Relaxed structures: In0.375Al0.625P0.9375Sb0.0625/Zn0.6875Mg0.3125S0.125Se0.875 on GaAs(110)

Each layer is strained to the substrate's lattice, and an alloy is one quasirandom cell.

Bulk Zn0.6875Mg0.3125S0.125Se0.875, strained in its (110) plane (5 Mg, 2 S, 14 Se and 11 Zn atoms), relaxed in r2SCAN+rVV10:
32
Lattice="7.9917 0 0 0 11.302 0 0 0 8.1178" pbc="T T T"
Se 2.064 4.25 0.937
Zn 4.022 0.006 1.02
Se 5.934 4.167 1.012
Zn 4.036 5.717 0.956
Mg 7.963 5.686 0.988
Se 5.98 9.877 0.997
Zn 7.958 11.297 1.014
Se 2.002 9.957 1.067
Mg 2 2.796 3.029
Zn 5.967 2.781 3.04
Se 4.009 7.113 2.999
Se 7.978 7.187 3.037
Zn 2.02 8.54 3.041
Se 4.048 1.319 3.062
Se 7.917 1.328 3.058
Zn 5.971 8.587 3.096
Se 2.008 9.933 5.037
Se 5.991 4.127 5.077
Se 2.024 4.193 5.134
Mg 7.986 5.671 5.062
S 5.971 9.867 5.09
Zn 4.074 11.246 5.073
Zn 7.904 11.233 5.081
Mg 4.032 5.72 5.155
Se 4.004 1.343 7.092
Se 7.983 1.359 7.098
Zn 2.011 2.76 7.102
Zn 5.981 2.768 7.11
Se 7.923 7.167 7.077
Mg 2.079 8.496 7.128
Zn 5.919 8.542 7.051
S 4.074 7.1 7.166

A superlattice of the two layers (20 Al, 12 In, 10 Mg, 30 P, 4 S, 2 Sb, 28 Se and 22 Zn atoms), relaxed in r2SCAN:
128
Lattice="7.9917 0 0 0 11.302 0 0 0 32.2322" pbc="T T T"
P 5.953 9.919 0.842
P 2.145 4.139 0.969
P 5.84 4.141 1.014
In 7.986 5.447 0.957
Al 3.991 5.617 1.041
In 0.019 0.006 1.102
In 3.985 0.112 1.111
P 2.051 9.846 1.134
P 0.004 1.691 2.992
Al 2.03 2.95 3.03
P 3.889 6.962 3.024
In 5.82 8.583 2.957
Al 5.963 2.949 3.075
Sb 0.089 7.109 3.105
Al 2.186 8.607 3.109
P 3.991 1.594 3.16
In 0.051 0.117 5
P 2.016 4.255 5.039
Al 3.965 5.649 5.031
P 5.882 10.086 4.986
Al 3.977 0.138 5.051
P 5.97 4.303 5.067
P 2.146 9.923 5.092
Al 0.021 5.549 5.151
P 3.986 1.563 6.916
P 0.107 7.094 6.912
In 5.966 8.477 6.944
P 0.01 1.662 7.014
Al 2.04 2.897 6.989
Al 5.948 2.9 7.003
P 3.905 6.979 7.011
Al 2.049 8.47 7.007
In 0.018 5.551 8.911
In 0.051 0.104 9.023
In 3.968 0.15 9.01
P 2.129 4.149 8.999
P 5.861 4.189 9.006
Al 3.967 5.637 8.996
P 2.038 9.804 8.995
P 5.983 9.974 8.972
P 0.011 1.672 11.018
Al 2.027 2.922 11.042
Al 5.966 2.929 11.049
P 3.893 6.954 10.997
Al 2.175 8.58 11.02
In 5.829 8.58 11.042
P 3.987 1.566 11.139
Sb 0.085 7.077 11.155
In 0.056 0.121 13.027
Al 3.961 5.635 13.006
P 2.149 9.936 12.985
P 5.883 10.115 13.042
Al 3.972 0.16 13.063
P 2.018 4.222 13.052
P 5.967 4.272 13.055
Al 0.024 5.524 13.21
Al 2.026 8.445 14.85
Al 5.958 2.808 14.942
P 3.899 7.01 14.931
In 5.989 8.417 14.896
P 3.984 1.484 15.011
Al 2.025 2.812 14.961
P 0.119 7.075 14.971
P 0.003 1.578 15.106
Zn 4.004 0.046 16.843
Zn 7.976 0.078 16.892
Zn 3.991 5.729 16.875
Se 1.992 9.865 16.866
Se 2.058 4.18 16.983
Se 5.922 4.16 16.994
Mg 7.987 5.684 16.999
Se 5.995 9.918 17.079
Zn 2.015 8.501 18.926
Se 4.043 1.225 19.008
Zn 5.967 2.69 19.008
Se 4.007 7.077 18.962
Se 7.971 7.152 19.049
Se 7.93 1.251 19.06
Mg 2.009 2.696 19.066
Zn 5.966 8.557 19.123
Se 5.972 4.068 21.029
Mg 7.966 5.605 21.049
Se 2.008 9.864 20.962
Zn 4.07 11.188 21.041
Se 2.018 4.152 21.12
Mg 4.024 5.677 21.115
S 5.968 9.817 21.111
Zn 7.908 11.171 21.086
Se 3.997 1.295 23.054
Se 7.984 1.315 23.083
Zn 2.011 2.72 23.094
Zn 5.976 2.719 23.08
S 4.067 7.035 23.141
Se 7.921 7.101 23.058
Mg 2.075 8.432 23.069
Zn 5.915 8.475 23.053
Se 5.931 4.115 25.104
Se 2.06 4.192 25.055
Mg 7.961 5.626 25.087
Zn 4.029 5.664 25.062
Se 5.979 9.831 25.093
Se 2.003 9.891 25.141
Zn 7.964 11.243 25.11
Zn 4.016 11.256 25.097
Se 4.046 1.256 27.142
Se 7.926 1.276 27.147
Zn 5.966 2.726 27.138
Se 4.007 7.065 27.107
Se 7.979 7.147 27.107
Zn 2.021 8.496 27.137
Mg 2.01 2.743 27.154
Zn 5.968 8.534 27.182
Mg 7.962 5.617 29.103
Zn 4.074 11.155 29.138
Se 5.978 4.09 29.165
Se 2.012 4.183 29.227
Se 2.005 9.84 29.176
S 5.972 9.786 29.177
Zn 7.903 11.168 29.159
Mg 4.027 5.675 29.264
Se 3.993 1.389 31.048
Se 7.99 1.414 31.092
Se 7.913 7.098 31.131
Zn 5.918 8.54 31.219
Zn 2.024 2.83 31.273
Zn 5.962 2.834 31.299
Mg 2.079 8.438 31.321
S 4.071 6.98 31.366
